Relaxed crystal structures

Ca2HfO4 (P-62m), relaxed in r2SCAN:
{"group": "P-62m", "cell": {"a": 9.764, "c": 3.248}, "sites": [["Ca", "1a", 0, 0, 0], ["Ca", "2d", "1/3", "2/3", 0.5], ["Ca", "3g", 0.6868, 0, 0.5], ["Hf", "3f", 0.3361, 0, 0], ["O", "3g", 0.1771, 0, 0.5], ["O", "3g", 0.4589, 0, 0.5], ["O", "6j", 0.443, 0.243, 0]]}
